Relaxed structures: Pbcn Rh2O3(100) on P-1 HfZrO4(001) [baddeleyite (001)]

1 cell of Rh2O3(100) on 1 of HfZrO4(001), with [010] along [100]; the film is strained by −1.1% and −3.5% in the plane and +2.0% along its normal. The learned potential PET-MAD placed the film on the substrate, for up to three pairs of terminations. DFT then relaxed up to 6 Å on each side of the interface, with the rest of the substrate held and the rest of the film rigid, and the same atoms of each slab alone.

The interface (8 Hf, 74 O, 28 Rh and 8 Zr atoms), relaxed in r2SCAN+rVV10:
118
Lattice="5.1182 0 0 0.0125 5.1936 0 0 0 60.48" pbc="T T F"
O 2.811 3.72 7.101
O 5.106 1.075 7.443
Zr 1.569 5.01 7.997
Hf 3.939 2.479 8.278
O 0.357 3.677 8.759
O 2.361 1.356 9.167
O 2.75 3.999 9.671
O 4.689 1.725 10.207
Hf 1.266 2.856 10.582
Zr 3.507 0.26 10.964
O 0.067 4.308 11.327
O 1.918 1.36 11.923
O 2.393 3.861 12.233
O 4.216 0.894 12.919
Zr 0.838 4.999 13.194
Hf 3.048 2.41 13.622
O 4.775 3.48 13.899
O 1.483 1.296 14.603
O 1.979 3.943 14.819
O 3.805 1.758 15.522
Hf 0.415 2.828 15.799
Zr 2.624 0.239 16.227
O 4.364 4.344 16.502
O 1.045 1.368 17.215
O 1.555 3.859 17.431
O 3.354 0.883 18.143
Zr 5.094 4.988 18.418
Hf 2.185 2.399 18.846
O 3.913 3.469 19.123
O 0.621 1.284 19.826
O 1.117 3.932 20.042
O 2.943 1.747 20.746
Hf 4.67 2.817 21.023
Zr 1.762 0.228 21.451
O 3.502 4.333 21.726
O 0.201 1.36 22.415
O 0.684 3.862 22.715
O 2.53 0.918 23.323
Zr 4.226 4.986 23.67
Hf 1.322 2.359 24.075
O 3.025 3.518 24.416
O 4.928 1.245 24.973
O 0.299 3.877 25.47
O 2.18 1.576 25.906
Hf 3.77 2.742 26.264
Zr 1.042 0.164 26.76
O 2.841 4.209 27.232
O 4.72 1.492 27.473
O 0.761 4.702 28.705
O 1.802 2.035 29.001
Rh 2.498 3.87 29.287
Rh 0.007 1.28 29.399
O 3.536 0.178 30.07
O 4.069 2.787 30.09
Rh 2.531 1.665 30.88
Rh 5.075 4.28 30.914
O 1.821 3.568 31.217
O 0.693 0.943 31.278
O 4.381 3.524 32.642
O 3.271 0.943 32.667
Rh 5.102 1.667 33.017
Rh 2.557 4.268 32.996
O 1.009 0.2 33.801
O 1.528 2.798 33.789
Rh 2.547 1.328 34.584
Rh 5.111 3.925 34.583
O 4.383 2.05 34.923
O 3.278 4.648 34.922
O 1.822 2.05 36.355
O 0.719 4.646 36.353
Rh 5.107 1.325 36.693
Rh 2.552 3.924 36.692
O 3.572 0.193 37.482
O 4.083 2.791 37.483
Rh 2.548 1.658 38.276
Rh 5.117 4.254 38.274
O 0.714 0.934 38.618
O 1.832 3.535 38.617
O 3.272 0.936 40.045
O 4.392 3.533 40.044
Rh 5.107 1.658 40.388
Rh 2.558 4.256 40.387
O 1.015 0.193 41.18
O 1.524 2.794 41.178
Rh 2.547 1.328 41.97
Rh 5.111 3.925 41.968
O 4.383 2.05 42.308
O 3.278 4.648 42.307
O 1.822 2.05 43.74
O 0.719 4.646 43.738
Rh 5.107 1.325 44.078
Rh 2.552 3.924 44.077
O 3.572 0.193 44.867
O 4.083 2.791 44.869
Rh 2.548 1.658 45.661
Rh 5.117 4.254 45.66
O 0.714 0.934 46.004
O 1.832 3.535 46.003
O 3.272 0.936 47.431
O 4.392 3.533 47.429
Rh 5.107 1.658 47.773
Rh 2.558 4.256 47.772
O 1.017 0.191 48.566
O 1.524 2.789 48.561
Rh 2.555 1.319 49.353
Rh 5.108 3.916 49.352
O 4.383 2.051 49.688
O 3.284 4.65 49.689
O 1.834 2.019 51.124
O 0.714 4.618 51.122
Rh 5.097 1.312 51.492
Rh 2.568 3.909 51.493
O 3.566 0.19 52.319
O 4.095 2.79 52.32
Rh 2.486 1.685 53.024
Rh 0.066 4.282 53.024
O 0.71 0.911 53.359
O 1.838 3.508 53.364

The strained slab of Pbcn Rh2O3(100) alone (42 O and 28 Rh atoms), relaxed in r2SCAN+rVV10:
70
Lattice="5.1182 0 0 0.0125 5.1936 0 0 0 38.4" pbc="T T F"
O 1.859 2.11 7.048
O 0.757 4.705 7.044
Rh 0.093 1.322 7.388
Rh 2.521 3.918 7.389
O 3.603 0.216 8.095
O 4.124 2.814 8.097
Rh 2.603 1.695 8.908
Rh 0.014 4.292 8.905
O 0.742 0.988 9.266
O 1.872 3.587 9.268
O 3.32 0.963 10.695
O 4.414 3.561 10.693
Rh 0.02 1.7 11.027
Rh 2.598 4.297 11.028
O 1.044 0.228 11.815
O 1.566 2.827 11.813
Rh 2.584 1.353 12.606
Rh 0.031 3.95 12.605
O 4.42 2.075 12.945
O 3.316 4.674 12.944
O 1.859 2.075 14.377
O 0.756 4.671 14.375
Rh 0.026 1.351 14.715
Rh 2.59 3.95 14.714
O 3.61 0.219 15.504
O 4.12 2.817 15.505
Rh 2.586 1.683 16.298
Rh 0.036 4.28 16.297
O 0.751 0.959 16.64
O 1.869 3.56 16.64
O 3.31 0.961 18.067
O 4.43 3.559 18.066
Rh 0.027 1.683 18.41
Rh 2.596 4.282 18.409
O 1.052 0.218 19.202
O 1.562 2.819 19.2
Rh 2.584 1.353 19.992
Rh 0.031 3.95 19.99
O 4.42 2.075 20.33
O 3.316 4.674 20.329
O 1.859 2.075 21.762
O 0.756 4.671 21.76
Rh 0.026 1.351 22.1
Rh 2.59 3.95 22.099
O 3.61 0.219 22.889
O 4.12 2.817 22.891
Rh 2.586 1.683 23.683
Rh 0.036 4.28 23.682
O 0.751 0.959 24.026
O 1.869 3.56 24.025
O 3.31 0.961 25.453
O 4.43 3.559 25.451
Rh 0.027 1.683 25.795
Rh 2.596 4.282 25.794
O 1.054 0.217 26.588
O 1.562 2.815 26.583
Rh 2.593 1.344 27.375
Rh 0.027 3.941 27.374
O 4.421 2.076 27.71
O 3.322 4.675 27.711
O 1.872 2.044 29.146
O 0.752 4.643 29.144
Rh 0.016 1.337 29.514
Rh 2.605 3.934 29.515
O 3.604 0.215 30.341
O 4.133 2.816 30.342
Rh 2.523 1.711 31.046
Rh 0.104 4.307 31.046
O 0.747 0.936 31.381
O 1.876 3.533 31.386

The interface (8 Hf, 74 O, 28 Rh and 8 Zr atoms), relaxed in r2SCAN+rVV10:
118
Lattice="5.1182 0 0 0.0125 5.1936 0 0 0 60.48" pbc="T T F"
O 3.239 4.133 7.094
O 0.469 1.612 7.414
Hf 2.005 2.866 8.018
Zr 4.379 0.219 8.223
O 0.769 4.178 8.758
O 2.803 1.336 9.154
O 3.156 3.843 9.676
O 5.11 0.973 10.194
Zr 1.675 5.004 10.587
Hf 3.931 2.415 10.97
O 0.477 3.546 11.334
O 2.356 1.329 11.921
O 2.816 3.974 12.237
O 4.668 1.769 12.908
Hf 1.277 2.839 13.186
Zr 3.487 0.25 13.614
O 0.108 4.355 13.889
O 1.907 1.379 14.601
O 2.418 3.871 14.817
O 4.216 0.894 15.529
Zr 0.838 4.999 15.804
Hf 3.048 2.41 16.232
O 4.775 3.48 16.509
O 1.483 1.296 17.213
O 1.979 3.943 17.429
O 3.805 1.758 18.132
Hf 0.415 2.828 18.41
Zr 2.624 0.239 18.837
O 4.364 4.344 19.113
O 1.045 1.368 19.825
O 1.555 3.859 20.041
O 3.354 0.883 20.753
Zr 5.094 4.988 21.028
Hf 2.185 2.399 21.456
O 3.913 3.469 21.733
O 0.639 1.273 22.412
O 1.11 3.92 22.715
O 2.976 1.703 23.318
Hf 4.656 2.808 23.656
Zr 1.764 0.252 24.073
O 3.49 4.277 24.417
O 0.251 1.387 24.973
O 0.749 3.908 25.486
O 2.615 1.032 25.913
Zr 4.205 5.038 26.306
Hf 1.475 2.438 26.739
O 3.246 3.546 27.224
O 0.048 1.133 27.464
O 1.188 3.083 28.689
O 2.233 0.555 28.99
Rh 2.926 3.91 29.275
Rh 0.442 1.315 29.391
O 3.973 2.409 30.064
O 4.508 4.998 30.076
Rh 2.962 0.923 30.869
Rh 0.386 3.503 30.907
O 2.253 4.215 31.205
O 1.126 1.645 31.272
O 4.813 4.26 32.636
O 3.703 1.645 32.656
Rh 0.413 0.921 33.009
Rh 2.986 3.514 32.986
O 1.446 2.388 33.79
O 1.965 4.986 33.783
Rh 2.979 1.261 34.574
Rh 0.425 3.859 34.575
O 4.812 0.537 34.913
O 3.708 3.136 34.914
O 2.253 0.54 36.344
O 1.15 3.136 36.346
Rh 0.42 1.262 36.683
Rh 2.984 3.861 36.684
O 4.008 2.395 37.474
O 4.519 4.993 37.473
Rh 2.974 0.932 38.265
Rh 0.424 3.528 38.267
O 1.14 1.651 38.608
O 2.258 4.252 38.609
O 3.698 1.653 40.035
O 4.818 4.25 40.036
Rh 0.414 0.93 40.378
Rh 2.983 3.528 40.379
O 1.448 2.392 41.169
O 1.957 4.993 41.171
Rh 2.979 1.261 41.959
Rh 0.425 3.859 41.961
O 4.812 0.537 42.299
O 3.708 3.136 42.299
O 2.253 0.54 43.729
O 1.15 3.136 43.731
Rh 0.42 1.262 44.068
Rh 2.984 3.861 44.069
O 4.008 2.395 44.86
O 4.519 4.993 44.858
Rh 2.974 0.932 45.651
Rh 0.424 3.528 45.652
O 1.14 1.651 45.994
O 2.258 4.252 45.995
O 3.698 1.653 47.42
O 4.818 4.25 47.422
Rh 0.414 0.93 47.764
Rh 2.983 3.528 47.764
O 1.448 2.396 48.552
O 1.956 4.995 48.557
Rh 2.983 1.27 49.343
Rh 0.417 3.867 49.344
O 4.806 0.536 49.68
O 3.707 3.135 49.679
O 2.258 0.568 51.113
O 1.138 3.167 51.115
Rh 0.405 1.277 51.484
Rh 2.994 3.874 51.483
O 3.995 2.396 52.311
O 4.524 4.996 52.311
Rh 2.906 0.904 53.015
Rh 0.486 3.501 53.015
O 1.134 1.679 53.355
O 2.263 4.275 53.351
